Relaxed point defects in MgGa2Te2Se2 (C2)

Each is one defect in a periodic cell, named by the atoms that it adds and removes. Nearby atoms may have rearranged, and its site needn't be the most stable one. Unless it was free, the lattice is the bulk crystal's, which may come from another functional.

Mg in place of one Se atom (Ga14Mg8Se13Te14, charge +4), loosely relaxed in r2SCAN+rVV10:
49
Lattice="0 11.1351 0 8.6764 5.5676 4.2873 4.1234 0 -12.4219" pbc="T T T"
Mg 6.544 3.108 -10.294
Ga 6.131 8.66 -10.324
Se 4.038 9.846 -10.247
Se 8.649 4.475 -10.135
Te 10.594 7.412 -8.612
Mg 8.453 11.019 -8.288
Ga 4.028 11.302 -8.312
Mg 12.606 5.516 -8.206
Ga 8.518 5.892 -8.073
Ga 12.392 10.924 -8.067
Te 6.253 12.724 -8.102
Te 6.468 7.504 -7.981
Te 10.559 12.802 -7.995
Mg 4.107 6.253 -7.425
Ga 10.849 8.912 -6.39
Se 4.013 9.826 -6.389
Se 8.544 4.351 -6.207
Ga 6.413 3.195 -5.965
Se 8.635 9.813 -6.025
Se 4.228 4.245 -5.939
Te 2.003 1.708 -4.416
Te 6.303 7.357 -4.204
Te 10.533 12.904 -4.216
Te 10.9 7.581 -4.11
Mg 4.206 11.127 -4.129
Ga 4.223 5.766 -4.024
Mg 8.635 5.829 -4.033
Te 2.103 7.328 -3.967
Ga 8.515 11.265 -4.038
Te 6.433 12.816 -3.859
Ga 2.081 3.138 -2.241
Se 4.225 4.249 -2.144
Se 8.567 9.832 -2.082
Ga 6.415 8.762 -1.985
Se 8.488 4.362 -1.885
Se 4.213 9.758 -1.9
Ga 10.543 14.248 -1.935
Te 2.081 1.6 -0.084
Te 6.274 12.908 -0.136
Mg 4.295 5.688 -0.037
Ga 4.296 11.242 -0.008
Ga 8.615 5.707 0.141
Mg 8.542 11.253 0.093
Te 1.763 6.833 0.216
Te 6.511 7.304 0.214
Se 4.154 9.763 1.891
Se 8.609 15.295 2.044
Se 8.573 9.738 2.241
Ga 6.524 14.067 2.156

Mg in place of one Se atom (Ga14Mg8Se13Te14, charge -2), relaxed in r2SCAN+rVV10:
49
Lattice="0 11.1351 0 8.6764 5.5676 4.2873 4.1234 0 -12.4219" pbc="T T T"
Ga 4.233 5.081 -12.1
Ga 6.208 8.578 -10.442
Se 4.126 9.861 -10.288
Mg 5.823 3.708 -10.215
Se 8.436 4.367 -10.144
Mg 4.155 5.409 -8.424
Ga 4.058 11.257 -8.286
Te 6.298 12.683 -8.265
Ga 8.466 5.922 -8.172
Te 10.514 7.535 -8.159
Mg 12.566 5.716 -8.15
Te 6.288 7.375 -8.126
Mg 8.545 10.93 -8.117
Te 10.8 12.503 -8.07
Se 8.427 4.307 -6.309
Se 4.167 9.774 -6.35
Ga 6.319 3.121 -6.136
Se 4.211 4.313 -6.038
Ga 11.075 9.399 -5.917
Se 8.432 9.748 -5.86
Te 2.034 1.66 -4.377
Te 6.318 7.276 -4.214
Mg 4.272 11.15 -4.156
Te 10.626 12.827 -4.209
Mg 8.601 5.612 -4.058
Ga 4.225 5.735 -4.071
Ga 8.47 11.324 -4.087
Te 2.132 7.324 -4
Te 10.761 7.287 -3.925
Te 6.409 12.935 -3.888
Ga 2.068 3.088 -2.211
Se 4.199 4.267 -2.138
Se 8.511 9.899 -2.09
Ga 6.433 8.643 -1.984
Ga 10.716 14.165 -1.973
Se 4.309 9.85 -1.911
Se 8.589 15.375 -1.833
Te 1.961 7.231 -0.199
Te 6.309 12.945 -0.056
Mg 4.228 5.709 0.035
Te 2.121 1.714 0.059
Ga 8.597 5.699 0.129
Ga 4.301 11.299 0.065
Mg 8.555 11.258 0.092
Te 6.512 7.29 0.241
Se 4.19 9.821 1.967
Se 8.556 15.432 2.115
Se 8.698 9.821 2.158
Ga 6.444 14.11 2.323

Mg in place of one Se atom (Ga14Mg8Se13Te14, charge -4), relaxed in r2SCAN+rVV10:
49
Lattice="0 11.1351 0 8.6764 5.5676 4.2873 4.1234 0 -12.4219" pbc="T T T"
Ga 4.156 5.385 -12.019
Se 8.353 4.37 -10.259
Ga 6.323 8.619 -10.321
Se 4.195 9.868 -10.25
Mg 5.648 3.938 -10.073
Mg 4.137 5.542 -8.342
Ga 8.374 5.844 -8.255
Ga 4.089 11.253 -8.263
Te 6.305 12.686 -8.288
Te 10.405 7.366 -8.193
Mg 12.552 5.697 -8.127
Mg 8.616 10.989 -8.116
Te 10.711 12.783 -8.064
Te 6.276 7.395 -8.021
Se 8.398 4.205 -6.41
Se 4.231 9.814 -6.291
Ga 6.283 3.081 -6.163
Ga 2.125 8.615 -6.194
Ga 11.414 9.112 -6.065
Se 4.174 4.269 -6.028
Se 8.719 9.796 -5.874
Te 6.497 7.008 -4.292
Te 2.039 1.676 -4.166
Te 10.649 12.928 -4.196
Mg 8.719 5.347 -4.095
Ga 4.253 5.683 -4.054
Mg 4.318 11.172 -4.096
Ga 8.547 11.338 -4.103
Te 2.143 7.264 -4.005
Te 10.728 7.177 -3.879
Te 6.458 12.953 -3.889
Ga 6.671 8.537 -2.173
Se 4.601 9.636 -2.156
Ga 1.841 3.241 -2.051
Se 4.089 4.265 -2.091
Se 8.682 9.928 -2.115
Se 8.647 15.308 -1.76
Te 2.036 7.408 -0.168
Ga 3.685 11.126 -0.159
Te 6.017 12.838 -0.058
Mg 4.238 5.804 -0.002
Mg 8.383 11.384 0.009
Ga 8.623 5.678 0.17
Te 6.592 7.31 0.156
Te 1.697 2.122 0.298
Se 4.229 9.86 2.048
Se 8.52 15.388 2.122
Se 8.548 10.09 2.165
Ga 6.361 14.109 2.163

Mg in place of one Se atom (Ga14Mg8Se13Te14, charge +1, atomic moments summing to 0.4 μB), relaxed in r2SCAN+rVV10:
49
Lattice="0 11.1351 0 8.6764 5.5676 4.2873 4.1234 0 -12.4219" pbc="T T T"
Ga 6.16 8.529 -10.305
Mg 6.023 3.723 -10.227
Se 4.114 9.86 -10.241
Se 8.572 4.39 -10.123
Te 10.531 7.348 -8.448
Ga 4.117 11.359 -8.324
Mg 4.216 5.455 -8.188
Mg 12.649 5.58 -8.185
Mg 8.46 11.055 -8.234
Te 6.311 12.82 -8.228
Ga 8.457 5.834 -8.083
Te 6.321 7.321 -7.997
Te 10.595 12.789 -7.991
Ga 12.384 10.793 -7.815
Ga 10.973 9.002 -6.424
Se 4.117 9.893 -6.392
Se 8.521 4.34 -6.171
Ga 6.409 3.136 -5.997
Se 8.649 9.77 -6.021
Se 4.259 4.229 -5.934
Te 2.002 1.703 -4.338
Te 6.28 7.411 -4.252
Te 10.691 12.755 -4.198
Ga 4.236 5.793 -4.076
Mg 8.644 5.905 -4.075
Te 10.944 7.612 -4.112
Mg 4.219 11.144 -4.105
Ga 8.577 11.238 -4.072
Te 2.114 7.335 -4.001
Te 6.483 12.789 -3.877
Ga 2.065 3.135 -2.155
Se 4.211 4.279 -2.16
Se 8.515 9.835 -2.076
Ga 6.378 8.678 -1.987
Ga 10.713 14.192 -1.988
Se 8.639 15.494 -1.964
Se 4.205 9.817 -1.852
Te 6.301 12.875 -0.099
Mg 4.295 5.666 0.006
Te 2.095 1.731 0.092
Ga 8.588 5.701 0.078
Te 1.765 6.85 0.117
Mg 8.568 11.205 0.134
Ga 4.265 11.266 0.092
Te 6.506 7.301 0.206
Se 4.161 9.743 1.967
Se 8.561 15.352 2.042
Ga 6.496 14.065 2.189
Se 8.61 9.802 2.316

Mg in place of one Se atom (Ga14Mg8Se13Te14, charge -3, atomic moments summing to 0.4 μB), loosely relaxed in r2SCAN+rVV10:
49
Lattice="0 11.1351 0 8.6764 5.5676 4.2873 4.1234 0 -12.4219" pbc="T T T"
Ga 4.506 5.161 -12.134
Ga 6.167 8.616 -10.466
Mg 5.749 3.633 -10.325
Se 4.089 9.887 -10.334
Se 8.216 4.456 -10.246
Mg 4.041 5.476 -8.529
Ga 8.341 5.907 -8.286
Ga 4.022 11.226 -8.289
Te 6.286 12.646 -8.308
Te 6.174 7.384 -8.168
Te 10.453 7.446 -8.203
Mg 8.565 10.782 -8.071
Te 10.92 12.106 -7.764
Se 8.395 4.29 -6.401
Se 4.107 9.78 -6.315
Ga 6.302 3.102 -6.187
Se 4.247 4.367 -6.14
Ga 11.031 9.273 -5.967
Se 8.385 9.669 -5.774
Te 2.086 1.879 -4.521
Te 6.297 7.265 -4.212
Mg 4.178 11.218 -4.15
Te 10.551 12.894 -4.218
Mg 8.555 5.552 -4.122
Ga 4.214 5.697 -4.088
Ga 8.436 11.333 -4.078
Te 2.13 7.278 -3.989
Te 10.701 7.224 -3.914
Te 6.371 12.952 -3.909
Ga 2.103 3.038 -2.201
Se 4.209 4.273 -2.114
Ga 6.43 8.684 -1.991
Se 8.488 9.979 -2.042
Se 4.347 9.947 -1.89
Ga 10.644 14.155 -1.943
Se 8.553 15.402 -1.867
Te 1.962 7.391 -0.304
Te 2.098 1.624 0.039
Mg 4.191 5.804 -0.001
Ga 8.712 5.807 0.032
Ga 4.381 11.37 0.139
Te 6.545 7.313 0.218
Mg 8.475 11.29 0.206
Te 6.331 13.024 0.393
Se 9.001 15.549 1.898
Se 4.175 9.794 1.977
Se 8.731 9.784 2.241
Ga 6.566 14.459 2.963
Mg 8.389 5.592 4.078

Mg in place of one Te atom (Ga14Mg8Se14Te13, charge +2), relaxed in r2SCAN+rVV10:
49
Lattice="0 11.1351 0 8.6764 5.5676 4.2873 4.1234 0 -12.4219" pbc="T T T"
Se 4.111 4.312 -10.416
Ga 6.335 8.553 -10.325
Se 4.236 9.924 -10.205
Se 8.52 4.257 -10.03
Te 6.306 12.967 -8.398
Te 10.61 7.372 -8.315
Mg 4.563 5.375 -8.168
Ga 8.574 5.774 -8.155
Mg 8.408 11.17 -8.217
Ga 4.247 11.374 -8.167
Te 6.454 7.348 -8
Te 10.71 12.757 -7.963
Se 4.217 9.823 -6.372
Ga 6.403 2.969 -6.064
Se 8.49 4.342 -6.085
Se 4.307 4.192 -5.953
Ga 10.74 8.569 -6.011
Se 8.656 9.875 -5.991
Mg 10.713 14.091 -5.382
Te 2.168 7.337 -4.403
Te 2.005 1.689 -4.28
Te 6.279 7.361 -4.18
Ga 4.205 5.77 -4.08
Mg 4.123 11.028 -4.095
Ga 8.05 10.886 -3.974
Mg 8.481 5.728 -3.84
Te 10.795 7.316 -3.773
Te 6.414 12.805 -3.798
Ga 10.775 14.058 -2.586
Se 4.223 4.275 -2.166
Ga 2.124 3.054 -2.061
Se 8.53 9.7 -1.999
Ga 6.348 8.532 -1.856
Se 8.66 15.317 -1.852
Se 4.289 9.812 -1.81
Te 2.115 7.278 -0.168
Mg 0.036 0.118 -0.064
Ga 0.086 5.688 0.005
Te 6.377 12.88 0.041
Mg 4.311 5.525 0.1
Ga 8.644 5.618 0.094
Mg 8.645 11.247 0.138
Ga 4.292 11.309 0.101
Te 2.233 1.785 0.219
Te 6.531 7.179 0.335
Se 4.279 9.817 2.031
Se 8.667 15.355 2.117
Se 8.688 9.844 2.333
Ga 6.531 14.255 2.253

Mg in place of one Te atom (Ga14Mg8Se14Te13, charge +4), loosely relaxed in r2SCAN+rVV10:
49
Lattice="0 11.1351 0 8.6764 5.5676 4.2873 4.1234 0 -12.4219" pbc="T T T"
Se 4.067 4.236 -10.518
Ga 6.325 8.47 -10.329
Se 4.255 9.953 -10.178
Se 8.471 4.222 -10.055
Te 6.249 12.946 -8.356
Mg 4.852 4.986 -8.265
Te 10.608 7.326 -8.342
Mg 8.323 11.092 -8.25
Ga 8.545 5.804 -8.234
Te 10.675 12.593 -8.212
Ga 4.131 11.405 -8.145
Te 6.37 7.266 -8.026
Se 4.266 9.831 -6.281
Mg 10.686 14.447 -6.282
Se 8.414 4.412 -6.105
Ga 10.687 8.545 -6.062
Ga 6.374 2.92 -6.007
Se 8.575 9.794 -6.041
Se 4.288 4.146 -5.934
Ga 2.126 9.016 -5.7
Te 2.013 1.689 -4.273
Te 6.279 7.352 -4.208
Ga 4.309 5.69 -4.051
Te 2.135 7.159 -3.996
Ga 8.047 10.811 -4.014
Mg 4.262 11.21 -3.978
Mg 8.509 5.767 -3.842
Te 10.754 7.388 -3.753
Te 6.576 12.858 -3.727
Se 4.305 4.216 -2.14
Ga 2.184 3.025 -2.043
Se 8.526 9.64 -2.033
Ga 6.318 8.524 -1.883
Se 4.26 9.797 -1.837
Se 8.612 15.365 -1.766
Te 2.076 7.279 -0.19
Mg 0.089 0.147 -0.076
Ga 0.127 5.609 -0.062
Te 6.356 12.838 -0.058
Mg 4.277 5.523 0.095
Mg 8.522 11.12 0.122
Ga 4.278 11.259 0.099
Te 2.273 1.776 0.243
Ga 8.584 5.735 0.227
Te 6.466 7.234 0.345
Se 4.25 9.748 2.018
Ga 6.486 14.235 2.122
Se 8.627 15.348 2.119
Se 8.719 9.74 2.307

Mg in place of one Te atom (Ga14Mg8Se14Te13, charge -2), relaxed in r2SCAN+rVV10:
49
Lattice="0 11.1351 0 8.6764 5.5676 4.2873 4.1234 0 -12.4219" pbc="T T T"
Se 4.054 4.099 -10.574
Ga 5.915 8.581 -10.334
Se 8.131 9.685 -10.334
Se 4.042 10.197 -10.249
Se 8.561 4.274 -10.12
Te 10.392 7.248 -8.519
Te 5.073 7.28 -8.29
Te 6.444 13.042 -8.325
Mg 3.46 5.022 -8.224
Mg 8.401 11.065 -8.169
Ga 4.295 11.569 -8.134
Ga 7.97 5.812 -7.915
Te 10.71 12.729 -7.944
Ga 10.583 8.512 -6.355
Se 4.253 10.152 -6.232
Se 8.5 9.695 -6.046
Ga 6.722 2.969 -5.904
Se 4.546 4.117 -5.919
Se 8.861 4.132 -5.884
Mg 11.041 13.74 -5.052
Te 2.266 7.281 -4.381
Te 6.388 7.289 -4.279
Te 2.111 1.715 -4.205
Ga 4.319 5.705 -4.107
Ga 9.263 11.189 -4.133
Mg 4.469 11.323 -3.981
Te 10.814 7.497 -3.908
Mg 8.617 5.647 -3.823
Te 6.925 12.645 -3.797
Ga 10.825 14.3 -2.454
Se 4.309 4.305 -2.092
Se 8.602 9.758 -2.08
Ga 2.212 3.092 -2.015
Ga 6.485 8.619 -2.022
Se 4.327 9.794 -1.88
Se 8.643 15.456 -1.671
Te 2.047 7.273 -0.174
Ga 0.043 5.631 -0.012
Mg 8.763 11.148 0.051
Ga 4.266 11.17 0.135
Te 6.415 12.675 0.124
Te 2.251 1.72 0.206
Mg 4.348 5.615 0.152
Ga 8.642 5.761 0.219
Te 6.534 7.358 0.256
Se 8.654 15.372 2.147
Ga 6.486 14.256 2.232
Se 8.765 9.827 2.283
Mg 8.558 5.834 4.165

Mg in place of one Te atom (Ga14Mg8Se14Te13, charge +1, atomic moments summing to 0.6 μB), relaxed in r2SCAN+rVV10:
49
Lattice="0 11.1351 0 8.6764 5.5676 4.2873 4.1234 0 -12.4219" pbc="T T T"
Se 4.025 4.293 -10.437
Ga 6.244 8.526 -10.306
Se 8.489 4.282 -10.106
Se 4.085 9.79 -10.143
Te 6.278 12.938 -8.394
Te 10.593 7.313 -8.338
Mg 4.447 5.344 -8.174
Ga 8.556 5.73 -8.172
Mg 8.357 11.074 -8.166
Ga 4.193 11.358 -8.192
Mg 12.778 5.588 -8.128
Te 6.406 7.278 -8.01
Te 10.644 12.727 -7.989
Se 4.246 9.853 -6.344
Se 8.487 4.293 -6.109
Ga 10.593 8.597 -6.067
Ga 6.358 2.961 -6.043
Se 4.265 4.2 -5.932
Se 8.512 9.81 -5.943
Mg 10.52 13.783 -5.232
Te 2.178 7.337 -4.277
Te 2.065 1.676 -4.247
Te 6.306 7.341 -4.219
Mg 4.297 11.113 -4.081
Ga 8.863 11.458 -4.104
Ga 4.235 5.759 -4.035
Mg 8.484 5.686 -3.866
Te 10.759 7.321 -3.81
Te 6.559 12.796 -3.848
Ga 10.772 14.133 -2.384
Se 4.227 4.271 -2.107
Se 8.644 9.918 -2.121
Ga 2.13 3.033 -2.021
Ga 6.532 8.705 -1.995
Se 4.35 9.796 -1.852
Se 8.629 15.343 -1.803
Te 2.065 7.293 -0.169
Ga 0.041 5.685 -0.004
Te 6.37 12.815 0.033
Mg 4.358 5.655 0.074
Ga 8.657 5.675 0.127
Mg 8.672 11.19 0.116
Ga 4.281 11.255 0.087
Te 2.195 1.699 0.228
Te 6.6 7.311 0.224
Se 4.195 9.776 2.034
Se 8.6 15.356 2.116
Ga 6.472 14.225 2.218
Se 8.691 9.819 2.341

Mg in place of one Te atom (Ga14Mg8Se14Te13, charge +3, atomic moments summing to 0.4 μB), relaxed in r2SCAN+rVV10:
49
Lattice="0 11.1351 0 8.6764 5.5676 4.2873 4.1234 0 -12.4219" pbc="T T T"
Se 4.059 4.259 -10.512
Ga 6.338 8.499 -10.312
Se 4.256 9.933 -10.171
Se 8.499 4.234 -10.047
Te 6.299 13.003 -8.353
Te 10.602 7.335 -8.349
Mg 4.845 4.986 -8.249
Ga 8.574 5.763 -8.185
Mg 8.405 11.169 -8.241
Ga 4.212 11.425 -8.174
Te 6.395 7.245 -8.016
Te 10.7 12.747 -7.991
Se 4.273 9.882 -6.343
Se 8.482 4.366 -6.066
Ga 10.688 8.548 -6.06
Ga 6.421 2.935 -5.977
Se 8.579 9.808 -6.046
Se 4.316 4.13 -5.924
Mg 10.71 14.213 -5.562
Te 1.997 1.713 -4.267
Te 2.138 7.256 -4.311
Te 6.236 7.37 -4.206
Ga 4.234 5.718 -4.07
Ga 8.043 10.81 -4.005
Mg 4.159 11.122 -4.035
Mg 8.464 5.787 -3.848
Te 10.774 7.359 -3.778
Te 6.504 12.798 -3.721
Ga 10.785 14.297 -2.198
Se 4.234 4.249 -2.145
Ga 2.12 3.051 -2.032
Se 8.52 9.641 -2.023
Ga 6.314 8.527 -1.875
Se 4.255 9.8 -1.823
Se 8.609 15.379 -1.829
Te 2.089 7.284 -0.183
Mg 0.038 0.097 -0.068
Ga 0.077 5.679 -0.036
Te 6.354 12.842 0.037
Mg 4.283 5.53 0.1
Mg 8.579 11.173 0.114
Ga 4.263 11.278 0.102
Te 2.223 1.764 0.239
Ga 8.628 5.676 0.16
Te 6.497 7.198 0.33
Se 4.265 9.785 2.038
Se 8.659 15.336 2.105
Ga 6.513 14.246 2.223
Se 8.673 9.812 2.318

Ga in place of one Se atom (Ga15Mg7Se13Te14, charge +1), relaxed in r2SCAN+rVV10:
49
Lattice="0 11.1351 0 8.6764 5.5676 4.2873 4.1234 0 -12.4219" pbc="T T T"
Ga 4.327 3.848 -10.978
Ga 6.296 8.652 -10.38
Se 4.178 9.826 -10.204
Se 8.551 4.227 -10.149
Te 6.201 12.936 -8.43
Te 10.515 7.299 -8.33
Ga 8.495 5.657 -8.198
Te 6.371 7.173 -8.214
Ga 4.169 11.266 -8.238
Mg 12.682 5.566 -8.146
Mg 8.548 11.263 -8.141
Te 10.88 12.796 -8.02
Mg 4.098 5.691 -7.906
Ga 2.077 8.623 -6.26
Se 4.221 9.775 -6.323
Se 8.477 4.224 -6.24
Ga 6.361 3.042 -6.141
Ga 10.783 8.476 -5.966
Se 8.663 9.758 -6.01
Se 4.217 4.185 -5.912
Te 2.03 1.69 -4.299
Te 6.293 7.322 -4.209
Te 10.612 12.819 -4.231
Mg 4.24 11.142 -4.111
Ga 8.538 11.217 -4.078
Mg 8.459 5.556 -4.013
Ga 4.231 5.737 -4.023
Te 2.145 7.31 -4.023
Te 6.469 12.806 -3.942
Te 10.704 7.169 -3.752
Ga 2.047 3.113 -2.136
Se 4.198 4.251 -2.11
Se 8.552 9.804 -2.108
Ga 6.411 8.653 -1.947
Se 4.318 9.938 -1.82
Se 8.603 15.332 -1.818
Te 2.258 7.479 -0.279
Ga 0.324 5.771 -0.119
Te 6.332 12.961 -0.105
Mg 8.572 11.256 0.012
Mg 4.339 5.634 0.084
Ga 8.627 5.702 0.109
Te 2.006 1.838 0.165
Ga 4.321 11.372 0.169
Te 6.553 7.295 0.268
Se 4.271 9.907 2.077
Se 8.648 15.396 2.063
Se 8.653 9.914 2.208
Ga 6.558 14.169 2.196

Ga in place of one Se atom (Ga15Mg7Se13Te14, charge +3), relaxed in r2SCAN+rVV10:
49
Lattice="0 11.1351 0 8.6764 5.5676 4.2873 4.1234 0 -12.4219" pbc="T T T"
Ga 6.261 8.692 -10.314
Ga 5.779 3.697 -10.24
Se 8.439 4.34 -10.191
Se 4.118 9.828 -10.216
Te 10.517 7.372 -8.37
Ga 4.122 11.269 -8.283
Te 6.291 12.793 -8.297
Ga 8.423 5.759 -8.193
Mg 8.584 11.124 -8.239
Mg 4.195 5.608 -8.101
Mg 12.67 5.583 -8.128
Te 6.354 7.319 -8.1
Te 10.731 12.889 -7.977
Se 8.522 4.288 -6.269
Se 4.164 9.83 -6.346
Ga 6.408 3.093 -6.078
Se 4.256 4.19 -6.003
Ga 10.042 8.234 -6.023
Se 8.345 9.863 -5.988
Te 2.018 1.699 -4.29
Te 6.29 7.292 -4.226
Te 10.639 12.767 -4.234
Ga 4.227 5.717 -4.091
Mg 4.25 11.167 -4.114
Mg 8.493 5.594 -3.977
Te 2.139 7.277 -4.02
Ga 8.518 11.277 -3.976
Te 6.462 12.863 -3.883
Te 10.77 7.377 -3.764
Se 4.226 4.241 -2.155
Ga 2.113 3.09 -2.105
Se 8.538 9.777 -2.092
Ga 6.395 8.63 -1.982
Ga 10.745 14.156 -1.976
Se 4.286 9.857 -1.873
Se 8.616 15.334 -1.831
Te 2.215 7.455 -0.206
Te 6.351 12.902 -0.124
Mg 4.375 5.669 -0.031
Te 2.124 1.708 0.141
Ga 8.62 5.694 0.089
Mg 8.585 11.185 0.056
Ga 4.332 11.301 0.078
Te 6.566 7.307 0.258
Se 4.283 9.828 1.992
Ga 6.453 14.142 2.135
Se 8.514 15.41 2.076
Se 8.628 9.818 2.323
Ga 8.788 11.665 3.774

Ga in place of one Se atom (Ga15Mg7Se13Te14, charge -3), relaxed in r2SCAN+rVV10:
49
Lattice="0 11.1351 0 8.6764 5.5676 4.2873 4.1234 0 -12.4219" pbc="T T T"
Ga 4.354 4.313 -10.493
Ga 6.387 8.6 -10.33
Se 4.258 9.837 -10.259
Se 8.433 4.313 -10.189
Te 10.526 7.235 -8.316
Ga 4.181 11.247 -8.287
Te 6.323 12.735 -8.327
Mg 4.427 5.5 -8.21
Ga 8.47 5.736 -8.232
Mg 8.592 11.052 -8.199
Te 10.69 12.885 -8.062
Te 6.453 7.381 -8.016
Se 8.482 4.184 -6.33
Se 4.242 9.821 -6.305
Ga 2.169 8.564 -6.222
Ga 6.385 2.993 -6.139
Ga 10.885 8.701 -6.113
Se 4.255 4.166 -6.001
Se 8.587 9.764 -5.957
Te 6.442 7.033 -4.264
Te 10.798 12.783 -4.178
Te 2.049 1.658 -4.075
Mg 4.342 11.154 -4.085
Ga 8.659 11.264 -4.095
Mg 8.656 5.375 -4.048
Ga 4.251 5.626 -4.048
Te 2.178 7.241 -4.006
Te 10.742 7.156 -3.862
Te 6.562 12.858 -3.886
Se 4.083 4.216 -2.09
Ga 6.613 8.54 -2.125
Se 4.577 9.704 -2.068
Se 8.695 9.837 -2.124
Ga 1.831 3.199 -1.921
Se 8.705 15.281 -1.771
Te 2.115 7.419 -0.225
Ga 3.641 11.269 -0.136
Mg 8.428 11.388 -0.061
Te 6.082 12.866 -0.054
Mg 0.08 0.175 0.01
Ga 0.007 5.716 -0.015
Mg 4.255 5.684 0.045
Ga 8.654 5.649 0.165
Te 6.586 7.24 0.152
Te 1.69 2.417 0.58
Se 4.284 9.858 1.983
Se 8.518 10.063 2.099
Ga 6.411 14.193 2.133
Se 8.59 15.383 2.129

Ga in place of one Se atom (Ga15Mg7Se13Te14, charge +2, atomic moments summing to 0.6 μB), relaxed in r2SCAN+rVV10:
49
Lattice="0 11.1351 0 8.6764 5.5676 4.2873 4.1234 0 -12.4219" pbc="T T T"
Ga 4.218 5.593 -12.29
Ga 6.284 8.651 -10.391
Ga 5.776 3.845 -10.309
Se 8.465 4.317 -10.212
Se 4.141 9.832 -10.242
Te 10.517 7.371 -8.41
Ga 4.136 11.272 -8.309
Te 6.276 12.822 -8.332
Mg 4.213 5.595 -8.175
Ga 8.421 5.748 -8.229
Mg 8.58 11.169 -8.244
Mg 12.697 5.601 -8.149
Te 6.36 7.322 -8.132
Te 10.759 12.821 -7.989
Se 4.156 9.835 -6.368
Se 8.504 4.315 -6.267
Ga 6.396 3.104 -6.102
Ga 10.083 8.256 -6.068
Se 4.258 4.232 -6.023
Se 8.363 9.862 -6.002
Te 2.032 1.693 -4.312
Te 6.284 7.334 -4.221
Te 10.64 12.768 -4.248
Ga 4.222 5.745 -4.096
Mg 4.239 11.142 -4.11
Mg 8.49 5.643 -4
Te 2.137 7.31 -4.013
Ga 8.519 11.277 -3.984
Te 6.449 12.856 -3.908
Te 10.786 7.398 -3.799
Se 4.225 4.255 -2.179
Ga 2.08 3.127 -2.142
Se 8.518 9.812 -2.068
Ga 6.382 8.649 -1.957
Ga 10.742 14.15 -1.99
Se 8.626 15.363 -1.863
Se 4.264 9.865 -1.849
Te 2.071 7.321 -0.198
Te 6.361 12.928 -0.129
Mg 4.326 5.698 -0.038
Te 2.125 1.769 0.134
Ga 8.625 5.702 0.084
Mg 8.578 11.208 0.128
Ga 4.331 11.339 0.088
Te 6.553 7.292 0.259
Se 4.274 9.853 1.988
Se 8.569 15.412 2.066
Ga 6.519 14.095 2.18
Se 8.656 9.837 2.325

Ga in place of one Te atom (Ga15Mg7Se14Te13, charge +1), relaxed in r2SCAN+rVV10:
49
Lattice="0 11.1351 0 8.6764 5.5676 4.2873 4.1234 0 -12.4219" pbc="T T T"
Mg 4.198 11.062 -12.358
Se 3.955 4.27 -10.618
Ga 6.324 8.525 -10.255
Se 8.544 4.234 -10.12
Se 4.201 9.753 -10.102
Mg 4.962 4.716 -8.371
Te 10.641 7.173 -8.348
Mg 8.508 11.23 -8.26
Ga 4.203 11.379 -8.284
Te 6.281 13.018 -8.315
Ga 8.621 5.608 -8.131
Te 6.41 7.052 -8.05
Te 10.728 12.874 -7.926
Se 4.253 9.929 -6.357
Ga 10.563 8.582 -6.168
Se 8.41 9.712 -6.178
Se 8.548 4.123 -5.965
Se 4.262 4.189 -5.964
Ga 6.339 2.966 -5.903
Ga 9.954 13.323 -4.388
Te 2.007 1.757 -4.265
Te 2.139 7.337 -4.329
Te 6.281 7.361 -4.272
Ga 8.554 11.248 -4.313
Ga 4.221 5.782 -4.107
Mg 4.159 11.134 -4.06
Mg 8.492 5.743 -3.894
Te 10.778 7.366 -3.878
Te 6.435 12.743 -3.753
Se 8.603 9.847 -2.255
Ga 10.763 14.407 -2.255
Se 4.218 4.318 -2.15
Ga 2.116 3.086 -2.02
Ga 6.469 8.672 -2.028
Se 4.303 9.79 -1.863
Se 8.594 15.492 -1.758
Te 2.106 7.314 -0.147
Mg 8.655 11.16 -0.014
Te 6.388 12.815 0.008
Mg 4.356 5.647 0.075
Ga 4.29 11.26 0.073
Te 2.215 1.717 0.217
Ga 8.601 5.778 0.205
Te 6.538 7.38 0.246
Se 4.271 9.805 2.045
Se 8.64 15.372 2.096
Ga 6.536 14.184 2.215
Se 8.686 9.881 2.266
Ga 8.699 11.337 4.198

Ga in place of one Te atom (Ga15Mg7Se14Te13, charge +3), loosely relaxed in r2SCAN+rVV10:
49
Lattice="0 11.1351 0 8.6764 5.5676 4.2873 4.1234 0 -12.4219" pbc="T T T"
Mg 4.114 11.123 -12.348
Se 3.631 4.655 -10.412
Ga 6.217 8.567 -10.269
Se 8.423 4.378 -10.146
Se 4.075 9.754 -10.118
Te 10.618 7.323 -8.379
Te 6.214 12.978 -8.355
Mg 5.151 4.692 -8.344
Mg 8.399 11.174 -8.34
Ga 4.113 11.352 -8.287
Ga 8.551 5.779 -8.151
Te 10.634 12.835 -8.068
Te 6.331 7.184 -8.049
Se 4.308 9.908 -6.298
Se 8.583 4.243 -6.226
Ga 10.473 8.498 -6.105
Se 8.375 9.805 -6.106
Ga 6.464 3.039 -5.996
Se 4.32 4.174 -5.964
Ga 2.191 9.041 -5.742
Ga 10.575 11.998 -5.395
Te 2.042 1.744 -4.279
Te 6.361 7.309 -4.242
Ga 4.341 5.705 -4.07
Ga 8.477 11.194 -4.108
Mg 8.572 5.621 -4.015
Te 2.185 7.215 -3.994
Mg 4.348 11.302 -4.033
Te 10.736 7.381 -3.792
Te 6.63 12.936 -3.748
Se 4.272 4.251 -2.118
Se 8.638 9.816 -2.144
Ga 2.149 3.058 -2.028
Ga 6.458 8.655 -2.011
Se 4.343 9.862 -1.899
Se 8.672 15.392 -1.784
Te 2.05 7.374 -0.166
Mg 4.296 5.703 0.022
Te 6.336 12.823 0.037
Mg 8.583 11.165 0.082
Ga 4.228 11.275 0.09
Te 2.158 1.742 0.225
Ga 8.611 5.792 0.175
Te 6.537 7.361 0.242
Se 4.22 9.749 1.988
Ga 6.397 14.377 2.104
Se 8.564 15.412 2.092
Se 8.684 9.802 2.305
Ga 8.695 11.371 4.102
